Relaxed structures from a DFT study of the etch step (*Ge)3GeCl + MeOH(g) → (*Ge)3Ge(OCH3) + HCl(g) (MeOH replacing Cl) on Ge(111), with one Cl on each top Ge atom

They can include metastable forms, forms that only their symmetry keeps from distorting, and reference structures, such as a clean host or a free molecule. Many lattices were held, and may come from another functional. Learned potentials proposed many of the starting structures, and made any amorphous part.

A slab (1 C, 9 Cl, 54 Ge, 13 H and 1 O atoms), relaxed in r2SCAN+rVV10 with the first 27 atoms held:
78
Lattice="11.9997 0 0 -5.9999 10.3921 0 0 0 27.5" pbc="T T F"
H 0 0 6
H 4 0 6
H 8 0 6
H -2 3.464 6
H 2 3.464 6
H 6 3.464 6
H -4 6.928 6
H 0 6.928 6
H 4 6.928 6
Ge 0 0 7.541
Ge 4 0 7.541
Ge 8 0 7.541
Ge -2 3.464 7.541
Ge 2 3.464 7.541
Ge 6 3.464 7.541
Ge -4 6.928 7.541
Ge 0 6.928 7.541
Ge 4 6.928 7.541
Ge 0 2.309 8.357
Ge 4 2.309 8.357
Ge 8 2.309 8.357
Ge -2 5.773 8.357
Ge 2 5.773 8.357
Ge 6 5.773 8.357
Ge -4 9.237 8.357
Ge 0 9.237 8.357
Ge 4 9.237 8.357
Ge -0.005 2.32 10.799
Ge 4.009 2.32 10.799
Ge 8.001 2.306 10.791
Ge -1.995 5.768 10.797
Ge 1.999 5.774 10.814
Ge 5.996 5.768 10.797
Ge -3.997 9.235 10.763
Ge 0.014 9.228 10.802
Ge 3.99 9.229 10.802
Ge 2.004 1.145 11.559
Ge 6.006 1.149 11.613
Ge 10 1.15 11.612
Ge 8.002 4.612 11.612
Ge -2.005 8.087 11.579
Ge 6.013 8.087 11.576
Ge 0.004 4.625 11.663
Ge 3.998 4.625 11.661
Ge 2.004 8.069 11.687
Ge 2.002 1.083 13.984
Ge -1.995 8.059 14.007
Ge 5.998 8.057 14.002
Ge 6 1.147 14.066
Ge 10.004 1.147 14.065
Ge 0.009 4.614 14.143
Ge 3.997 4.612 14.14
Ge 8.003 4.614 14.064
Ge 2.002 8.06 14.176
Ge 2.004 3.359 14.797
Ge -3.997 6.928 14.818
Ge -1.996 10.362 14.812
Ge 6.002 10.359 14.81
Ge 8.004 0.001 14.86
Ge 6.013 3.451 14.86
Ge 9.996 3.45 14.859
Ge -0.039 6.938 14.914
Ge 4.045 6.935 14.907
O 2.017 6.013 16.91
Cl 4.684 7.25 16.944
Cl 8.011 0.019 17.028
Cl 0.053 0.055 16.969
Cl 3.97 0.053 16.971
Cl 2.011 2.993 16.969
Cl 6.019 3.448 17.025
Cl 9.995 3.442 17.024
H 2.015 5.044 16.961
Cl 8.01 6.884 16.976
Cl -0.658 7.249 16.962
C 2.022 6.445 18.279
H 2.025 7.534 18.28
H 1.128 6.088 18.795
H 2.918 6.083 18.79

A slab (1 C, 9 Cl, 54 Ge, 13 H and 1 O atoms), relaxed in r2SCAN+rVV10 with the first 27 atoms held:
78
Lattice="11.9997 0 0 -5.9999 10.3921 0 0 0 27.5" pbc="T T F"
H 0 0 6
H 4 0 6
H 8 0 6
H -2 3.464 6
H 2 3.464 6
H 6 3.464 6
H -4 6.928 6
H 0 6.928 6
H 4 6.928 6
Ge 0 0 7.541
Ge 4 0 7.541
Ge 8 0 7.541
Ge -2 3.464 7.541
Ge 2 3.464 7.541
Ge 6 3.464 7.541
Ge -4 6.928 7.541
Ge 0 6.928 7.541
Ge 4 6.928 7.541
Ge 0 2.309 8.357
Ge 4 2.309 8.357
Ge 8 2.309 8.357
Ge -2 5.773 8.357
Ge 2 5.773 8.357
Ge 6 5.773 8.357
Ge -4 9.237 8.357
Ge 0 9.237 8.357
Ge 4 9.237 8.357
Ge 0.009 2.316 10.786
Ge 4.004 2.304 10.783
Ge 8.006 2.326 10.801
Ge -2.009 5.771 10.802
Ge 2.01 5.772 10.798
Ge 6.014 5.776 10.815
Ge -3.998 9.23 10.801
Ge 0.01 9.235 10.77
Ge 4.031 9.236 10.805
Ge 6.008 1.143 11.572
Ge 2.004 1.153 11.604
Ge 10.012 1.162 11.6
Ge 0.003 4.623 11.607
Ge 4.013 4.607 11.612
Ge -1.98 8.087 11.591
Ge 2.014 8.095 11.59
Ge 8 4.621 11.694
Ge 6.018 8.073 11.696
Ge 5.964 1.165 13.998
Ge 10.014 1.165 14.047
Ge -2.06 8.056 14.025
Ge 1.937 8.13 14.033
Ge 2.011 1.148 14.052
Ge 0.003 4.622 14.055
Ge 4.001 4.588 14.064
Ge 7.986 4.606 14.184
Ge 6.009 8.063 14.201
Ge 3.906 6.918 14.745
Ge 7.981 0.06 14.788
Ge 1.991 3.453 14.839
Ge -0.032 6.936 14.809
Ge -1.998 10.361 14.817
Ge 0.006 0.014 14.852
Ge 5.977 3.414 14.91
Ge -1.979 3.46 14.869
Ge -3.982 6.901 15.013
O 3.563 6.575 16.604
H 4.506 6.121 16.849
Cl 0.034 0.061 17.023
Cl 8.018 0.204 16.953
Cl 5.809 2.796 16.971
Cl -1.917 3.444 17.03
Cl 2.004 3.434 17.002
Cl 6.169 5.911 16.958
Cl 0.207 6.88 16.967
Cl -3.078 7.2 16.965
Cl -2.041 10.389 16.974
H 2.499 8.167 17.381
C 3.414 7.631 17.599
H 4.283 8.291 17.573
H 3.34 7.129 18.563

A slab (1 C, 9 Cl, 54 Ge, 13 H and 1 O atoms), relaxed in r2SCAN+rVV10 with the first 27 atoms held:
78
Lattice="11.9997 0 0 -5.9999 10.3921 0 0 0 27.5" pbc="T T F"
H 0 0 6
H 4 0 6
H 8 0 6
H -2 3.464 6
H 2 3.464 6
H 6 3.464 6
H -4 6.928 6
H 0 6.928 6
H 4 6.928 6
Ge 0 0 7.541
Ge 4 0 7.541
Ge 8 0 7.541
Ge -2 3.464 7.541
Ge 2 3.464 7.541
Ge 6 3.464 7.541
Ge -4 6.928 7.541
Ge 0 6.928 7.541
Ge 4 6.928 7.541
Ge 0 2.309 8.357
Ge 4 2.309 8.357
Ge 8 2.309 8.357
Ge -2 5.773 8.357
Ge 2 5.773 8.357
Ge 6 5.773 8.357
Ge -4 9.237 8.357
Ge 0 9.237 8.357
Ge 4 9.237 8.357
Ge 0.011 2.311 10.791
Ge 4.01 2.31 10.784
Ge 8.011 2.313 10.791
Ge -1.991 5.773 10.792
Ge 2.01 5.781 10.799
Ge 6.012 5.783 10.794
Ge -3.999 9.236 10.796
Ge 0.014 9.228 10.8
Ge 4.003 9.235 10.802
Ge 2.014 1.157 11.607
Ge 6.01 1.152 11.593
Ge 10.012 1.157 11.611
Ge 0.012 4.62 11.611
Ge 4.015 4.618 11.596
Ge 8.011 4.621 11.614
Ge -1.994 8.082 11.609
Ge 6.003 8.086 11.638
Ge 2.014 8.082 11.665
Ge 6.005 1.153 14.034
Ge 4.016 4.605 14.037
Ge 2.011 1.163 14.056
Ge 10.009 1.168 14.061
Ge 0.011 4.624 14.061
Ge 8.011 4.626 14.066
Ge -1.998 8.086 14.058
Ge 2.032 8.075 14.143
Ge 5.992 8.082 14.096
Ge 0.014 0.012 14.831
Ge 4.01 0.003 14.83
Ge 8.002 0.028 14.838
Ge 2.016 3.472 14.837
Ge 6.013 3.453 14.816
Ge -3.996 6.935 14.849
Ge -0.005 6.931 14.846
Ge -1.987 3.474 14.851
Ge 4.029 6.866 14.904
O 4.052 6.612 16.673
Cl 0.046 0.067 16.998
Cl 7.918 0.241 16.994
Cl 5.988 3.448 16.975
Cl -1.972 3.48 17.01
Cl 2.04 3.501 16.998
Cl -0.108 6.895 17.01
Cl 7.954 6.924 17.009
Cl -1.985 10.39 16.99
H 2.474 7.888 17.194
C 3.49 7.635 17.511
H 4.113 8.534 17.509
H 5.304 5.796 18.302
H 3.445 7.231 18.523
Cl 5.597 5.786 19.557

A slab (1 C, 9 Cl, 54 Ge, 13 H and 1 O atoms), relaxed in r2SCAN+rVV10 with the first 27 atoms held:
78
Lattice="11.9997 0 0 -5.9999 10.3921 0 0 0 27.5" pbc="T T F"
H 0 0 6
H 4 0 6
H 8 0 6
H -2 3.464 6
H 2 3.464 6
H 6 3.464 6
H -4 6.928 6
H 0 6.928 6
H 4 6.928 6
Ge 0 0 7.541
Ge 4 0 7.541
Ge 8 0 7.541
Ge -2 3.464 7.541
Ge 2 3.464 7.541
Ge 6 3.464 7.541
Ge -4 6.928 7.541
Ge 0 6.928 7.541
Ge 4 6.928 7.541
Ge 0 2.309 8.357
Ge 4 2.309 8.357
Ge 8 2.309 8.357
Ge -2 5.773 8.357
Ge 2 5.773 8.357
Ge 6 5.773 8.357
Ge -4 9.237 8.357
Ge 0 9.237 8.357
Ge 4 9.237 8.357
Ge 0.003 2.301 10.795
Ge 4.003 2.301 10.795
Ge 8.002 2.3 10.794
Ge -1.999 5.766 10.795
Ge 1.998 5.764 10.793
Ge 6.001 5.768 10.794
Ge -3.995 9.233 10.795
Ge 0.001 9.23 10.793
Ge 4.001 9.232 10.793
Ge 2.004 1.147 11.622
Ge 6.004 1.144 11.618
Ge 10.004 1.146 11.619
Ge 0.002 4.608 11.62
Ge 4.001 4.61 11.611
Ge 8.002 4.609 11.614
Ge -1.996 8.074 11.621
Ge 2.003 8.073 11.612
Ge 6.005 8.078 11.611
Ge 2.009 1.141 14.077
Ge 6.005 1.142 14.071
Ge 10.006 1.147 14.073
Ge 0.008 4.606 14.074
Ge 4.007 4.606 14.061
Ge 8.004 4.607 14.065
Ge -1.992 8.069 14.075
Ge 2.004 8.076 14.063
Ge 6.008 8.079 14.061
Ge 6.007 3.452 14.844
Ge 4.008 6.919 14.826
Ge 8.003 6.915 14.843
Ge -1.994 3.456 14.852
Ge 2.012 3.452 14.854
Ge 0.013 6.916 14.852
Ge -5.993 10.384 14.855
Ge -1.99 10.377 14.86
Ge 2.01 10.383 14.853
Cl 2.026 3.461 17.017
Cl 5.964 3.455 17.003
Cl 10.002 3.458 17.011
Cl 0.038 6.913 17.012
Cl 7.994 6.905 17.004
Cl 4.02 6.956 16.99
Cl -5.983 10.381 17.014
Cl -1.984 10.375 17.018
Cl 2.018 10.381 17.012
H 3.928 4.801 18.584
H 5.995 5.629 19.273
O 4.196 4.574 19.48
C 5.113 5.562 19.924
H 4.651 6.556 19.992
H 5.44 5.266 20.922

A slab (1 C, 9 Cl, 54 Ge, 13 H and 1 O atoms), relaxed in r2SCAN+rVV10 with the first 27 atoms held:
78
Lattice="11.9997 0 0 -5.9999 10.3921 0 0 0 27.5" pbc="T T F"
H 0 0 6
H 4 0 6
H 8 0 6
H -2 3.464 6
H 2 3.464 6
H 6 3.464 6
H -4 6.928 6
H 0 6.928 6
H 4 6.928 6
Ge 0 0 7.541
Ge 4 0 7.541
Ge 8 0 7.541
Ge -2 3.464 7.541
Ge 2 3.464 7.541
Ge 6 3.464 7.541
Ge -4 6.928 7.541
Ge 0 6.928 7.541
Ge 4 6.928 7.541
Ge 0 2.309 8.357
Ge 4 2.309 8.357
Ge 8 2.309 8.357
Ge -2 5.773 8.357
Ge 2 5.773 8.357
Ge 6 5.773 8.357
Ge -4 9.237 8.357
Ge 0 9.237 8.357
Ge 4 9.237 8.357
Ge 0.005 2.302 10.795
Ge 4.003 2.303 10.798
Ge 8.001 2.304 10.796
Ge -2 5.768 10.794
Ge 2.002 5.768 10.794
Ge 6.002 5.768 10.795
Ge -3.998 9.235 10.795
Ge 0.002 9.235 10.794
Ge 4.002 9.233 10.793
Ge 2.004 1.149 11.63
Ge 6.004 1.149 11.629
Ge 10.004 1.15 11.615
Ge 0.003 4.611 11.613
Ge 4.004 4.612 11.618
Ge 8.003 4.613 11.62
Ge -1.997 8.078 11.614
Ge 2.003 8.078 11.612
Ge 6.005 8.078 11.612
Ge 2.002 1.145 14.087
Ge 6.006 1.146 14.085
Ge 10.003 1.146 14.068
Ge 0.001 4.609 14.065
Ge 4.004 4.613 14.072
Ge 8.004 4.612 14.075
Ge -1.997 8.076 14.067
Ge 2.008 8.079 14.062
Ge 6.004 8.075 14.064
Ge 0.009 6.92 14.834
Ge 4.007 6.923 14.843
Ge -1.995 3.454 14.854
Ge 2.004 3.459 14.85
Ge 6.004 3.457 14.855
Ge -3.996 6.921 14.852
Ge -1.994 10.382 14.859
Ge 2.009 10.383 14.86
Ge 6 10.38 14.856
Cl -1.983 3.451 17.015
Cl 2.01 3.467 17.012
Cl 6.01 3.457 17.016
Cl -3.986 6.924 17.014
Cl 0.015 6.907 16.998
Cl 4.005 6.97 16.995
Cl -1.984 10.367 17.021
Cl 2.057 10.37 17.014
Cl 5.985 10.37 17.014
H 1.386 8.466 19.261
H 2.323 7.001 19.596
O 3.341 8.837 19.643
C 2.18 8.05 19.882
H 4.06 8.478 20.17
H 1.863 8.097 20.932

A slab (1 C, 9 Cl, 54 Ge, 13 H and 1 O atoms), relaxed in r2SCAN+rVV10 with the first 27 atoms held:
78
Lattice="11.9997 0 0 -5.9999 10.3921 0 0 0 27.5" pbc="T T F"
H 0 0 6
H 4 0 6
H 8 0 6
H -2 3.464 6
H 2 3.464 6
H 6 3.464 6
H -4 6.928 6
H 0 6.928 6
H 4 6.928 6
Ge 0 0 7.541
Ge 4 0 7.541
Ge 8 0 7.541
Ge -2 3.464 7.541
Ge 2 3.464 7.541
Ge 6 3.464 7.541
Ge -4 6.928 7.541
Ge 0 6.928 7.541
Ge 4 6.928 7.541
Ge 0 2.309 8.357
Ge 4 2.309 8.357
Ge 8 2.309 8.357
Ge -2 5.773 8.357
Ge 2 5.773 8.357
Ge 6 5.773 8.357
Ge -4 9.237 8.357
Ge 0 9.237 8.357
Ge 4 9.237 8.357
Ge 0.001 2.311 10.796
Ge 3.999 2.308 10.796
Ge 8 2.311 10.797
Ge -2.002 5.776 10.795
Ge 1.999 5.776 10.794
Ge 6.001 5.775 10.795
Ge -3.999 9.245 10.795
Ge -0.002 9.241 10.794
Ge 4.001 9.242 10.794
Ge 2.001 1.159 11.631
Ge 6.002 1.156 11.624
Ge 10.002 1.157 11.623
Ge 0 4.62 11.615
Ge 4.001 4.618 11.611
Ge 8.002 4.619 11.622
Ge -2 8.086 11.616
Ge 2.002 8.086 11.609
Ge 6.003 8.086 11.612
Ge 1.992 1.163 14.088
Ge 5.994 1.163 14.078
Ge 9.992 1.164 14.077
Ge -0.009 4.629 14.067
Ge 3.992 4.62 14.062
Ge 7.994 4.627 14.075
Ge -2.006 8.093 14.067
Ge 1.992 8.091 14.059
Ge 5.999 8.092 14.063
Ge -0.005 6.939 14.844
Ge 3.998 6.933 14.82
Ge 3.996 0.006 14.86
Ge 7.996 0.003 14.854
Ge 11.99 0.005 14.858
Ge -2.005 3.474 14.858
Ge 1.991 3.478 14.856
Ge 5.994 3.473 14.855
Ge -4.003 6.936 14.855
Cl 4.005 0.001 17.018
Cl -1.984 3.475 17.016
Cl 2.007 3.506 17.019
Cl 5.997 3.471 17.015
Cl -3.988 6.938 17.013
Cl 0.041 6.934 17.002
Cl 4.041 6.935 16.984
Cl 2.01 10.375 17.015
Cl 5.997 10.389 17.018
H 2.089 5.914 18.631
H 2.575 8.064 19.39
O 1.793 6.124 19.523
C 2.618 7.166 20.022
H 3.665 6.851 20.117
H 2.244 7.423 21.013

A slab (1 C, 8 Cl, 54 Ge, 12 H and 1 O atoms), relaxed in r2SCAN+rVV10 with the first 27 atoms held:
76
Lattice="11.9997 0 0 -5.9999 10.3921 0 0 0 27.5" pbc="T T F"
H 0 0 6
H 4 0 6
H 8 0 6
H -2 3.464 6
H 2 3.464 6
H 6 3.464 6
H -4 6.928 6
H 0 6.928 6
H 4 6.928 6
Ge 0 0 7.541
Ge 4 0 7.541
Ge 8 0 7.541
Ge -2 3.464 7.541
Ge 2 3.464 7.541
Ge 6 3.464 7.541
Ge -4 6.928 7.541
Ge 0 6.928 7.541
Ge 4 6.928 7.541
Ge 0 2.309 8.357
Ge 4 2.309 8.357
Ge 8 2.309 8.357
Ge -2 5.773 8.357
Ge 2 5.773 8.357
Ge 6 5.773 8.357
Ge -4 9.237 8.357
Ge 0 9.237 8.357
Ge 4 9.237 8.357
Ge 0.001 2.314 10.793
Ge 3.998 2.304 10.782
Ge 7.998 2.31 10.791
Ge -1.997 5.771 10.795
Ge 2 5.781 10.795
Ge 6 5.778 10.795
Ge -4.001 9.228 10.8
Ge 0.008 9.23 10.798
Ge 4.005 9.235 10.798
Ge 2.001 1.151 11.602
Ge 5.998 1.151 11.601
Ge 10.001 1.156 11.607
Ge 0.006 4.622 11.622
Ge 4 4.609 11.588
Ge 8 4.619 11.611
Ge -1.993 8.078 11.622
Ge 2.012 8.085 11.641
Ge 5.998 8.081 11.644
Ge 2.006 1.155 14.05
Ge 5.999 1.157 14.048
Ge 4.002 4.597 14.021
Ge 10.002 1.162 14.056
Ge 0.01 4.619 14.076
Ge 8 4.62 14.061
Ge -1.99 8.077 14.077
Ge 2.029 8.078 14.101
Ge 5.986 8.077 14.107
Ge 0.007 0.012 14.828
Ge 7.998 0.012 14.826
Ge -1.996 3.47 14.843
Ge 2.014 3.457 14.838
Ge 6 3.462 14.829
Ge -3.995 6.929 14.843
Ge -1.996 10.391 14.834
Ge 0.019 6.93 14.853
Ge 4.007 6.855 14.873
O 3.989 6.421 16.591
Cl 0.026 0.085 16.996
Cl 7.975 0.095 16.994
Cl 2.027 3.428 16.996
Cl -1.99 3.481 17.005
Cl 6 3.453 16.989
Cl 0.071 6.94 17.019
Cl 7.997 6.917 17.011
Cl -1.989 10.386 16.996
C 4.112 7.378 17.644
H 5.109 7.83 17.648
H 3.354 8.164 17.567
H 3.964 6.83 18.576

A slab (1 C, 8 Cl, 54 Ge, 12 H and 1 O atoms), relaxed in r2SCAN+rVV10 with the first 27 atoms held:
76
Lattice="11.9997 0 0 -5.9999 10.3921 0 0 0 27.5" pbc="T T F"
H 0 0 6
H 4 0 6
H 8 0 6
H -2 3.464 6
H 2 3.464 6
H 6 3.464 6
H -4 6.928 6
H 0 6.928 6
H 4 6.928 6
Ge 0 0 7.541
Ge 4 0 7.541
Ge 8 0 7.541
Ge -2 3.464 7.541
Ge 2 3.464 7.541
Ge 6 3.464 7.541
Ge -4 6.928 7.541
Ge 0 6.928 7.541
Ge 4 6.928 7.541
Ge 0 2.309 8.357
Ge 4 2.309 8.357
Ge 8 2.309 8.357
Ge -2 5.773 8.357
Ge 2 5.773 8.357
Ge 6 5.773 8.357
Ge -4 9.237 8.357
Ge 0 9.237 8.357
Ge 4 9.237 8.357
Ge 0 2.305 10.792
Ge 4.005 2.314 10.799
Ge 8.001 2.308 10.795
Ge -2.003 5.771 10.793
Ge 2.001 5.773 10.797
Ge 5.996 5.769 10.795
Ge -3.993 9.239 10.783
Ge 0.009 9.235 10.799
Ge 3.998 9.234 10.795
Ge 2.005 1.152 11.606
Ge 6.005 1.153 11.622
Ge 10.002 1.15 11.617
Ge 0 4.614 11.609
Ge 3.997 4.621 11.64
Ge 7.998 4.616 11.616
Ge -1.996 8.081 11.606
Ge 2.007 8.075 11.638
Ge 6.012 8.085 11.589
Ge 6.025 8.089 14.023
Ge 2.002 1.144 14.053
Ge 10.003 1.15 14.07
Ge 6.008 1.156 14.076
Ge -0.001 4.613 14.058
Ge 3.996 4.636 14.103
Ge 7.999 4.62 14.069
Ge -1.995 8.083 14.054
Ge 2.028 8.066 14.099
Ge 1.997 3.446 14.827
Ge 5.997 3.468 14.849
Ge 9.999 3.46 14.842
Ge -3.991 6.933 14.837
Ge 0.002 6.924 14.826
Ge -5.992 10.383 14.837
Ge -1.993 10.39 14.838
Ge 2.005 10.382 14.847
Ge 4.072 6.959 14.876
O 4.456 7.155 16.595
Cl 1.937 3.357 16.994
Cl 9.99 3.444 17.003
Cl 5.972 3.493 17.015
Cl -3.969 6.938 16.996
Cl -0.05 6.89 16.994
Cl -5.974 10.375 16.997
Cl -1.988 10.379 16.999
Cl 2.015 10.358 17.014
H 3.246 5.688 17.484
C 3.596 6.712 17.647
H 2.735 7.379 17.749
H 4.188 6.741 18.564

A slab (1 C, 8 Cl, 54 Ge, 12 H and 1 O atoms), relaxed in r2SCAN+rVV10 with the first 27 atoms held:
76
Lattice="11.9997 0 0 -5.9999 10.3921 0 0 0 27.5" pbc="T T F"
H 0 0 6
H 4 0 6
H 8 0 6
H -2 3.464 6
H 2 3.464 6
H 6 3.464 6
H -4 6.928 6
H 0 6.928 6
H 4 6.928 6
Ge 0 0 7.541
Ge 4 0 7.541
Ge 8 0 7.541
Ge -2 3.464 7.541
Ge 2 3.464 7.541
Ge 6 3.464 7.541
Ge -4 6.928 7.541
Ge 0 6.928 7.541
Ge 4 6.928 7.541
Ge 0 2.309 8.357
Ge 4 2.309 8.357
Ge 8 2.309 8.357
Ge -2 5.773 8.357
Ge 2 5.773 8.357
Ge 6 5.773 8.357
Ge -4 9.237 8.357
Ge 0 9.237 8.357
Ge 4 9.237 8.357
Ge 0.002 2.312 10.794
Ge 3.995 2.308 10.788
Ge 7.999 2.309 10.792
Ge -2.001 5.772 10.793
Ge 2.001 5.783 10.798
Ge 6.003 5.772 10.789
Ge -3.997 9.242 10.791
Ge 0.014 9.23 10.803
Ge 4 9.235 10.797
Ge 1.999 1.155 11.624
Ge 5.997 1.153 11.601
Ge 10.003 1.155 11.609
Ge 0.004 4.622 11.612
Ge 4.002 4.615 11.595
Ge 8.002 4.616 11.616
Ge -1.996 8.083 11.608
Ge 6.007 8.082 11.603
Ge 2.015 8.081 11.665
Ge 5.995 1.162 14.046
Ge 4.005 4.62 14.035
Ge 5.992 8.07 14.046
Ge 1.997 1.153 14.08
Ge 10.005 1.158 14.059
Ge 0.007 4.62 14.062
Ge 8.003 4.619 14.068
Ge -2.003 8.083 14.057
Ge 2.022 8.079 14.142
Ge 4.006 -0.001 14.835
Ge 7.994 0.025 14.837
Ge -1.991 3.466 14.839
Ge 2.015 3.469 14.832
Ge 5.997 3.466 14.833
Ge -4.002 6.932 14.836
Ge -0.008 6.929 14.845
Ge 5.996 10.372 14.831
Ge 4.034 6.891 14.89
O 4.309 6.645 16.619
Cl 7.951 0.155 17.002
Cl -1.968 3.457 17.001
Cl 2.032 3.507 16.998
Cl 5.99 3.452 16.992
Cl -3.994 6.935 16.997
Cl -0.06 6.912 17.012
Cl 5.946 10.32 16.998
Cl -1.995 10.388 16.997
H 2.924 8.056 17.348
C 3.549 7.223 17.682
H 2.911 6.454 18.126
H 4.256 7.596 18.428

A slab (1 C, 8 Cl, 54 Ge, 12 H and 1 O atoms), relaxed in r2SCAN+rVV10 with the first 27 atoms held:
76
Lattice="11.9997 0 0 -5.9999 10.3921 0 0 0 27.5" pbc="T T F"
H 0 0 6
H 4 0 6
H 8 0 6
H -2 3.464 6
H 2 3.464 6
H 6 3.464 6
H -4 6.928 6
H 0 6.928 6
H 4 6.928 6
Ge 0 0 7.541
Ge 4 0 7.541
Ge 8 0 7.541
Ge -2 3.464 7.541
Ge 2 3.464 7.541
Ge 6 3.464 7.541
Ge -4 6.928 7.541
Ge 0 6.928 7.541
Ge 4 6.928 7.541
Ge 0 2.309 8.358
Ge 4 2.309 8.358
Ge 8 2.309 8.358
Ge -2 5.773 8.358
Ge 2 5.773 8.358
Ge 6 5.773 8.358
Ge -4 9.237 8.358
Ge 0 9.237 8.358
Ge 4 9.237 8.358
Ge 0.004 2.311 10.795
Ge 4 2.301 10.786
Ge 8 2.311 10.795
Ge -1.997 5.771 10.797
Ge 2 5.779 10.796
Ge 6.002 5.776 10.798
Ge -4.004 9.229 10.803
Ge 0.005 9.233 10.799
Ge 4.002 9.235 10.799
Ge 2.003 1.15 11.612
Ge 6.001 1.152 11.61
Ge 10.004 1.155 11.613
Ge 0.005 4.619 11.623
Ge 4.001 4.607 11.591
Ge 8.002 4.618 11.621
Ge -1.996 8.079 11.623
Ge 2.009 8.084 11.637
Ge 5.995 8.08 11.647
Ge 4.003 4.596 14.028
Ge 2.005 1.157 14.063
Ge 5.999 1.156 14.06
Ge 10.001 1.163 14.065
Ge 0.007 4.619 14.078
Ge 7.999 4.619 14.075
Ge -1.99 8.079 14.078
Ge 2.031 8.075 14.098
Ge 5.986 8.077 14.112
Ge 0.006 0.01 14.842
Ge 7.999 0.007 14.831
Ge 2.011 3.461 14.848
Ge 5.998 3.461 14.847
Ge -1.997 10.39 14.847
Ge -1.997 3.47 14.853
Ge -3.995 6.93 14.851
Ge 0.018 6.932 14.852
Ge 4.007 6.855 14.879
O 3.974 6.433 16.599
Cl 0.024 0.08 17.009
Cl 7.965 0.087 16.999
Cl 2.022 3.444 17.006
Cl -1.99 3.474 17.014
Cl 5.997 3.453 17.006
Cl 0.06 6.942 17.017
Cl 8.002 6.92 17.018
Cl -2.001 10.382 17.009
H 3.411 8.216 17.549
C 4.124 7.392 17.647
H 5.143 7.79 17.669
H 3.926 6.86 18.58

A slab (1 C, 8 Cl, 54 Ge, 12 H and 1 O atoms), relaxed in r2SCAN+rVV10 with the first 27 atoms held:
76
Lattice="11.9997 0 0 -5.9999 10.3921 0 0 0 27.5" pbc="T T F"
H 0 0 6
H 4 0 6
H 8 0 6
H -2 3.464 6
H 2 3.464 6
H 6 3.464 6
H -4 6.928 6
H 0 6.928 6
H 4 6.928 6
Ge 0 0 7.541
Ge 4 0 7.541
Ge 8 0 7.541
Ge -2 3.464 7.541
Ge 2 3.464 7.541
Ge 6 3.464 7.541
Ge -4 6.928 7.541
Ge 0 6.928 7.541
Ge 4 6.928 7.541
Ge 0 2.309 8.357
Ge 4 2.309 8.357
Ge 8 2.309 8.357
Ge -2 5.773 8.357
Ge 2 5.773 8.357
Ge 6 5.773 8.357
Ge -4 9.237 8.357
Ge 0 9.237 8.357
Ge 4 9.237 8.357
Ge 0.003 2.31 10.792
Ge 4.002 2.302 10.784
Ge 7.999 2.311 10.793
Ge -1.999 5.771 10.795
Ge 2.003 5.777 10.795
Ge 6.001 5.778 10.796
Ge -4.004 9.23 10.8
Ge 0.007 9.229 10.8
Ge 4.001 9.234 10.798
Ge 6.002 1.149 11.607
Ge 2.005 1.151 11.606
Ge 10.002 1.156 11.607
Ge 0.005 4.619 11.614
Ge 4.004 4.607 11.592
Ge 8 4.619 11.618
Ge -1.998 8.078 11.622
Ge 2.01 8.08 11.643
Ge 5.996 8.082 11.645
Ge 4.007 4.601 14.027
Ge 2.009 1.16 14.055
Ge 5.999 1.156 14.056
Ge 10.003 1.164 14.057
Ge 0.007 4.621 14.067
Ge 7.999 4.621 14.073
Ge -2.001 8.08 14.078
Ge 2.022 8.076 14.107
Ge 5.979 8.079 14.108
Ge 0.01 0.015 14.828
Ge 4.004 -0.001 14.844
Ge 8.002 0.011 14.831
Ge -1.995 3.471 14.846
Ge 2.013 3.466 14.838
Ge 6 3.459 14.843
Ge 0.006 6.931 14.846
Ge 4.002 6.858 14.881
Ge 7.993 6.931 14.854
O 4.026 6.414 16.597
Cl 0.039 0.096 16.996
Cl 7.999 0.085 16.998
Cl 2.024 3.448 16.997
Cl 6.003 3.431 17.001
Cl -1.984 3.478 17.008
Cl 0.033 6.927 17.013
Cl 7.95 6.932 17.02
Cl -1.984 10.377 17.006
H 4.731 8.132 17.57
C 3.953 7.367 17.659
H 2.97 7.847 17.689
H 4.109 6.806 18.582
